Relaxed structures from a DFT study of one Na atom on free-standing monolayer 1H-WSe2 with two neighbouring Se vacancies in the upper face

They can include metastable forms and reference structures, such as a clean host or a free molecule. Learned potentials proposed many of the starting structures, and made any amorphous part.

A slab (NaSe52W27, net moment 1 μB), relaxed in r2SCAN+rVV10:
80
Lattice="14.8463 8.5715 0 -14.8463 8.5715 0 0 0 17" pbc="T T F"
Se -0.881 1.469 6.212
Se 0.786 15.681 6.256
Se 12.406 7.187 6.433
Se 2.488 12.829 6.441
Se 2.425 1.438 6.454
Se -5.793 4.311 6.533
Se -2.514 4.318 6.456
Se 0.822 4.301 6.458
Se 2.477 7.143 6.548
Se -10.755 7.177 6.481
Se -0.844 7.186 6.513
Se 0.815 10.007 6.526
Se 4.13 9.99 6.547
Se 10.716 10.04 6.478
Se -0.839 12.857 6.467
Se 5.781 12.863 6.523
Se 4.115 4.27 6.577
Se 7.416 4.304 6.596
Se 5.779 7.138 6.585
Se -7.451 7.182 6.558
Se -4.154 7.182 6.55
Se 9.09 7.167 6.558
Se -9.116 10.031 6.583
Se -5.8 10.039 6.589
Se -2.497 10.033 6.551
Se 7.426 10.004 6.552
Se -4.119 12.897 6.561
W 14.163 8.249 7.912
W 0.63 2.322 8.021
W -2.363 2.372 8.038
W -12.583 8.044 8.038
W 0.861 13.881 8.021
W -0.842 5.235 8.125
W 4.085 13.828 8.134
W 4.023 2.351 8.218
W -4.131 5.248 8.184
W 2.439 5.218 8.196
W -7.441 5.261 8.204
W 9.093 5.276 8.238
W -9.135 8.114 8.208
W -5.798 8.118 8.235
W -2.486 8.12 8.206
W 0.813 8.103 8.194
W 4.115 8.098 8.228
W 7.445 8.114 8.233
W 10.81 8.156 8.151
W -4.121 10.996 8.233
W -0.817 10.988 8.186
W 2.464 10.973 8.178
W 5.772 10.967 8.207
W 9.091 10.979 8.192
W -2.406 13.893 8.154
W 5.753 5.237 8.254
W -7.458 10.972 8.258
Se 12.662 7.345 9.737
Se 2.129 1.299 9.773
Se -2.425 4.215 9.783
Se 0.727 4.171 9.773
Se -0.835 7.116 9.837
Se -10.912 7.164 9.778
Se 10.871 10.048 9.788
Se 2.428 12.945 9.793
Se 5.727 12.896 9.843
Se -0.742 12.984 9.791
Se -5.772 4.304 9.862
Se 4.053 4.255 9.888
Se 7.428 4.315 9.913
Se -4.124 7.143 9.872
Se 2.441 7.125 9.87
Se -7.478 7.16 9.88
Se 5.776 7.161 9.9
Se 9.168 7.209 9.865
Se -9.163 9.997 9.894
Se -5.78 10.028 9.903
Se -2.456 10.037 9.873
Se 0.82 10.021 9.852
Se 4.106 10.03 9.868
Se 7.448 10.032 9.876
Se -4.048 12.943 9.865
Na 0.824 15.609 10.788

A slab (NaSe52W27, net moment 1 μB), relaxed in r2SCAN+rVV10:
80
Lattice="14.8463 8.5715 0 -14.8463 8.5715 0 0 0 17" pbc="T T F"
Se 0.84 15.653 6.213
Se -0.865 1.42 6.259
Se -2.485 4.318 6.442
Se -2.412 15.729 6.433
Se 0.846 4.248 6.482
Se -5.766 4.281 6.528
Se -10.704 7.14 6.459
Se -7.415 7.152 6.549
Se -4.122 7.16 6.548
Se -0.808 7.153 6.523
Se -12.38 9.96 6.456
Se 0.845 9.977 6.534
Se 10.721 9.995 6.468
Se -0.785 12.839 6.478
Se 2.49 12.814 6.457
Se 5.809 12.826 6.515
Se 4.138 4.24 6.584
Se 2.502 7.106 6.559
Se 5.802 7.108 6.59
Se 9.117 7.134 6.562
Se -9.083 10.006 6.578
Se -5.767 10.014 6.586
Se -2.462 10.007 6.552
Se 4.15 9.961 6.551
Se 7.448 9.971 6.553
Se -7.404 12.848 6.597
Se -4.087 12.867 6.559
W -0.613 16.72 7.913
W 0.684 2.232 8.039
W -2.389 2.383 8.023
W -12.513 7.963 8.022
W 0.88 13.917 8.038
W -0.821 5.202 8.135
W 4.12 13.803 8.126
W -7.415 5.231 8.196
W -4.104 5.226 8.18
W 2.468 5.182 8.209
W -9.1 8.082 8.198
W -5.768 8.093 8.229
W -2.455 8.093 8.208
W 0.843 8.075 8.204
W 4.139 8.07 8.235
W 7.47 8.082 8.235
W 10.836 8.121 8.155
W -10.791 10.887 8.22
W 2.487 10.949 8.185
W 5.796 10.938 8.207
W 9.114 10.948 8.187
W -4.09 10.968 8.233
W -0.785 10.962 8.192
W -5.723 13.815 8.239
W -2.37 13.862 8.151
W 5.78 5.205 8.259
W -7.426 10.943 8.255
Se -2.147 15.872 9.737
Se 0.756 4.119 9.779
Se -2.414 4.208 9.794
Se -10.863 7.122 9.775
Se -0.807 7.09 9.843
Se -12.648 9.773 9.774
Se 10.881 10.015 9.793
Se 2.444 12.942 9.783
Se 5.752 12.868 9.838
Se -0.702 12.969 9.788
Se 4.084 4.217 9.895
Se -5.75 4.279 9.854
Se -7.448 7.13 9.872
Se -4.099 7.119 9.869
Se 2.469 7.095 9.88
Se 5.802 7.131 9.905
Se 9.193 7.173 9.866
Se -9.127 9.961 9.889
Se -5.749 10 9.901
Se -2.426 10.012 9.877
Se 0.849 9.999 9.862
Se 4.131 10.007 9.873
Se 7.471 10.004 9.875
Se -7.387 12.854 9.914
Se -4.012 12.913 9.866
Na -0.897 1.474 10.787

A slab (NaSe52W27, net moment 1 μB), relaxed in r2SCAN+rVV10:
80
Lattice="14.8463 8.5715 0 -14.8463 8.5715 0 0 0 17" pbc="T T F"
Na 13.915 8.035 5.643
Se -0.884 1.466 7.677
Se 0.827 15.646 7.677
Se 2.445 1.412 7.887
Se -2.514 4.321 7.89
Se 0.834 4.282 7.904
Se -10.721 7.153 7.904
Se 12.414 7.168 7.903
Se 10.702 10.022 7.912
Se -0.816 12.83 7.912
Se 2.484 12.806 7.89
Se -5.79 4.295 7.974
Se 4.122 4.253 8.022
Se 7.423 4.286 8.044
Se 2.484 7.124 7.997
Se 5.781 7.118 8.033
Se 9.089 7.145 8.002
Se -7.435 7.161 7.997
Se -4.146 7.167 7.994
Se -0.833 7.165 7.962
Se -9.103 10.015 8.022
Se -5.792 10.019 8.033
Se -2.49 10.009 7.996
Se 0.824 9.982 7.974
Se 4.134 9.969 7.994
Se 7.423 9.983 7.996
Se 5.788 12.84 7.962
Se -4.114 12.871 8.002
W 14.225 8.213 9.359
W 0.65 2.286 9.459
W -2.389 2.38 9.468
W -12.542 7.992 9.459
W 0.867 13.885 9.468
W -7.436 5.242 9.644
W -4.125 5.233 9.625
W -0.838 5.209 9.569
W 2.447 5.199 9.643
W -9.121 8.092 9.643
W 0.821 8.082 9.644
W 10.802 8.146 9.592
W -0.81 10.965 9.629
W 2.469 10.954 9.625
W 9.091 10.96 9.63
W 4.092 13.814 9.569
W -2.391 13.854 9.592
W 4.03 2.327 9.654
W 5.759 5.216 9.701
W 9.104 5.257 9.683
W -5.789 8.1 9.678
W -2.478 8.099 9.652
W 4.119 8.08 9.678
W 7.448 8.093 9.677
W 5.775 10.949 9.652
W -7.45 10.951 9.701
W -4.114 10.976 9.677
Se 12.689 7.327 11.146
Se 2.138 1.235 11.195
Se 0.736 4.132 11.213
Se -2.424 4.198 11.229
Se -10.9 7.144 11.213
Se 10.872 10.035 11.229
Se 2.423 12.945 11.229
Se -0.721 12.97 11.229
Se 4.057 4.225 11.333
Se -5.768 4.285 11.301
Se -7.471 7.14 11.321
Se -4.118 7.123 11.317
Se -0.828 7.091 11.283
Se 2.447 7.103 11.321
Se 5.781 7.14 11.348
Se 9.176 7.19 11.31
Se -9.159 9.973 11.333
Se -5.772 10.009 11.348
Se -2.448 10.018 11.319
Se 0.826 10.006 11.301
Se 4.11 10.016 11.317
Se 7.452 10.014 11.319
Se -4.032 12.924 11.31
Se 5.727 12.881 11.283
Se 7.437 4.294 11.357

A slab (NaSe52W27, net moment 1 μB), relaxed in r2SCAN+rVV10:
80
Lattice="14.8463 8.5715 0 -14.8463 8.5715 0 0 0 17" pbc="T T F"
Na 0.958 0.556 5.65
Se -0.905 1.445 7.661
Se 0.797 15.64 7.66
Se 2.444 1.413 7.915
Se -2.518 4.322 7.884
Se 0.826 4.279 7.9
Se -10.73 7.15 7.899
Se 12.413 7.169 7.868
Se 10.702 10.022 7.91
Se -0.817 12.832 7.91
Se 2.481 12.805 7.885
Se -5.792 4.294 7.969
Se 4.123 4.26 8.016
Se 7.424 4.288 8.038
Se 2.481 7.123 7.993
Se 5.783 7.12 8.027
Se 9.094 7.147 7.995
Se -7.439 7.162 7.993
Se -4.149 7.17 7.988
Se -0.837 7.169 7.956
Se -9.098 10.015 8.016
Se -5.79 10.023 8.027
Se -2.49 10.014 7.99
Se 0.821 9.984 7.969
Se 4.133 9.968 7.988
Se 7.425 9.983 7.99
Se 5.788 12.837 7.956
Se -4.111 12.877 7.995
W 14.198 8.199 9.342
W 0.615 2.295 9.46
W -2.382 2.383 9.463
W -12.552 7.959 9.46
W 0.871 13.893 9.463
W -7.438 5.242 9.638
W -4.128 5.236 9.619
W -0.842 5.215 9.562
W 2.443 5.195 9.637
W -9.128 8.093 9.637
W -2.48 8.103 9.646
W 0.819 8.083 9.638
W 10.814 8.141 9.583
W 5.775 10.947 9.646
W -0.811 10.967 9.626
W 2.468 10.953 9.619
W 9.09 10.961 9.626
W 4.093 13.81 9.562
W -2.39 13.87 9.583
W 4.045 2.337 9.652
W 5.759 5.219 9.695
W 9.104 5.258 9.676
W -5.791 8.103 9.672
W 4.12 8.079 9.672
W 7.45 8.094 9.672
W -7.449 10.952 9.695
W -4.113 10.98 9.672
Se 12.687 7.327 11.148
Se 2.134 1.234 11.174
Se 0.727 4.135 11.212
Se -2.427 4.201 11.223
Se -10.903 7.137 11.212
Se 10.876 10.034 11.221
Se 2.423 12.944 11.223
Se -0.72 12.977 11.221
Se 4.057 4.229 11.329
Se -5.77 4.287 11.296
Se -7.475 7.142 11.313
Se -4.121 7.126 11.311
Se -0.831 7.095 11.278
Se 2.446 7.102 11.313
Se 5.783 7.142 11.342
Se 9.18 7.192 11.302
Se -9.157 9.974 11.329
Se -5.772 10.012 11.342
Se -2.45 10.022 11.315
Se 0.826 10.006 11.297
Se 4.11 10.014 11.311
Se 7.452 10.014 11.315
Se -4.03 12.929 11.302
Se 5.727 12.879 11.278
Se 7.438 4.296 11.35
